Relaxed surfaces of La2Mn4SiGeC2 (Amm2)

Miller indices refer to the conventional cell with roughly a = 7.3 Å, b = 4.0 Å, c = 11.2 Å. A slab's termination, or an adsorbate's site, needn't be the most stable one. Unless it was free, the lattice is the bulk crystal's, which may come from another functional.

A (211) slab (10 C, 5 Ge, 10 La, 20 Mn and 5 Si atoms, net moment 0.7 μB), relaxed in r2SCAN with the first 14 atoms held:
50
Lattice="6.0109 0 0 2.5113 10.4784 0 0 0 27.556" pbc="T T F"
Ge 3.144 8.664 11.794
Mn 1.782 6.487 11.878
Mn 2.981 4.177 13.059
Si 1.64 2.043 13.196
La 4.906 6.801 13.685
Mn 4.236 10.047 13.68
C 4.751 4.064 13.796
C 6.006 9.311 13.804
La 4.614 1.331 13.919
Mn 7.793 8.612 13.972
Ge 1.888 6.083 14.413
Mn 6.537 3.907 14.497
Mn 1.725 1.596 15.678
Si 2.895 9.942 15.815
Mn 5.432 9.168 8.016
Si 4.054 7.143 8.113
La 4.922 1.436 8.48
Mn 4.241 4.718 8.522
C 5.991 3.892 8.595
La 7.078 6.429 8.642
C 7.301 9.163 8.612
Mn 1.763 3.246 8.821
Ge 1.88 0.747 9.091
Mn 3 9.052 9.265
Mn 4.244 6.76 10.493
Si 2.878 4.657 10.599
Mn 2.973 2.142 11.04
C 4.745 1.417 11.108
C 6.002 6.632 11.139
La 6.158 9.384 11.099
Mn 0.541 0.718 11.312
La 5.857 3.898 11.33
La 3.667 4.224 16.278
Mn 2.985 7.467 16.323
C 3.494 1.488 16.457
C 4.766 6.717 16.496
La 5.875 9.229 16.498
Mn 6.546 6.026 16.6
Ge 6.649 3.467 17.013
Mn 5.274 1.311 17.099
Mn 3.012 9.519 18.279
Si 7.648 7.403 18.445
Mn 1.761 4.942 18.809
La 2.441 1.676 18.945
C 3.52 4.249 19.017
C 4.71 9.425 18.974
Mn 5.268 3.415 19.139
La 4.595 6.706 19.132
Ge 5.48 0.942 19.593
Mn 6.582 9.37 19.556
